Relaxed surfaces of Tm3Co11B4 (P6/mmm)

Miller indices refer to the conventional cell with roughly a = 5.0 Å, c = 9.7 Å. A slab's termination, or an adsorbate's site, needn't be the most stable one. Unless it was free, the lattice is the bulk crystal's, which may come from another functional.

A (0001) slab (4 B, 11 Co and 3 Tm atoms, net moment 9.1 μB), relaxed in RPBE with the first 9 atoms held:
18
Lattice="5.039 0 0 -2.5195 4.3639 0 0 0 23.1073" pbc="T T F"
Co 2.52 1.455 6.411
Co 0 2.909 6.411
Tm 0 0 6.485
Co 2.52 0 8.353
Co -1.26 2.182 8.353
Co 1.26 2.182 8.353
Tm 0 0 9.749
B 2.52 1.455 9.827
B 0 2.909 9.827
Co 2.52 0 11.278
Co -1.26 2.182 11.278
Co 1.26 2.182 11.278
B 2.52 1.455 12.765
B 0 2.909 12.765
Tm 0 0 12.92
Co 2.52 0 14.139
Co -1.26 2.182 14.139
Co 1.26 2.182 14.139

A (0001) slab with N added as an adsorbate (4 B, 11 Co, 1 N and 3 Tm atoms, net moment 7.1 μB), relaxed in RPBE with the first 12 atoms held:
19
Lattice="5.039 0 0 -2.5195 4.3639 0 0 0 23.1073" pbc="T T F"
Co 2.52 0 6.452
Co -1.26 2.182 6.452
Co 1.26 2.182 6.452
Tm 0 0 7.677
B 2.52 1.455 7.826
B 0 2.909 7.826
Co 2.52 0 9.311
Co -1.26 2.182 9.311
Co 1.26 2.182 9.311
B 2.52 1.455 10.78
B 0 2.909 10.78
Tm 0 0 10.858
Co 2.52 0 12.163
Co -1.26 2.182 12.22
Co 1.26 2.182 12.22
Co 2.52 1.582 14.18
Co 0 2.782 14.18
Tm 0 0 14.278
N 2.52 0 14.863

A (0001) slab with O added as an adsorbate (4 B, 11 Co, 1 O and 3 Tm atoms, net moment 9.5 μB), relaxed in RPBE with the first 12 atoms held:
19
Lattice="5.039 0 0 -2.5195 4.3639 0 0 0 23.1073" pbc="T T F"
Co 2.52 0 6.452
Co -1.26 2.182 6.452
Co 1.26 2.182 6.452
Tm 0 0 7.677
B 2.52 1.455 7.826
B 0 2.909 7.826
Co 2.52 0 9.311
Co -1.26 2.182 9.311
Co 1.26 2.182 9.311
B 2.52 1.455 10.78
B 0 2.909 10.78
Tm 0 0 10.858
Co -1.262 2.192 12.184
Co 2.515 0 12.263
Co 1.263 2.182 12.271
Tm 0.002 0.01 14.191
Co 2.564 1.41 14.208
Co 0.012 2.876 14.211
O -0.922 1.623 15.269

A (0001) slab with O added as an adsorbate (4 B, 11 Co, 1 O and 3 Tm atoms, net moment 9.5 μB), relaxed in RPBE with the first 12 atoms held:
19
Lattice="5.039 0 0 -2.5195 4.3639 0 0 0 23.1073" pbc="T T F"
Co 2.52 0 6.452
Co -1.26 2.182 6.452
Co 1.26 2.182 6.452
Tm 0 0 7.677
B 2.52 1.455 7.826
B 0 2.909 7.826
Co 2.52 0 9.311
Co -1.26 2.182 9.311
Co 1.26 2.182 9.311
B 2.52 1.455 10.78
B 0 2.909 10.78
Tm 0 0 10.858
Co 2.52 0 12.239
Co -1.26 2.182 12.169
Co 1.26 2.182 12.239
Co 2.403 1.388 14.186
Co 0.116 2.976 14.186
Tm 0 0 14.333
O -1.26 2.182 15.154

A (0001) slab (4 B, 11 Co and 3 Tm atoms, net moment 9.1 μB), relaxed in RPBE with the first 12 atoms held:
18
Lattice="5.039 0 0 -2.5195 4.3639 0 0 0 23.1073" pbc="T T F"
Co 2.52 0 6.452
Co -1.26 2.182 6.452
Co 1.26 2.182 6.452
Tm 0 0 7.677
B 2.52 1.455 7.826
B 0 2.909 7.826
Co 2.52 0 9.311
Co -1.26 2.182 9.311
Co 1.26 2.182 9.311
B 2.52 1.455 10.78
B 0 2.909 10.78
Tm 0 0 10.858
Co -1.26 2.182 12.25
Co 2.519 0 12.251
Co 1.26 2.182 12.251
Tm 0 0 14.124
Co 2.52 1.455 14.193
Co -0.002 2.909 14.193
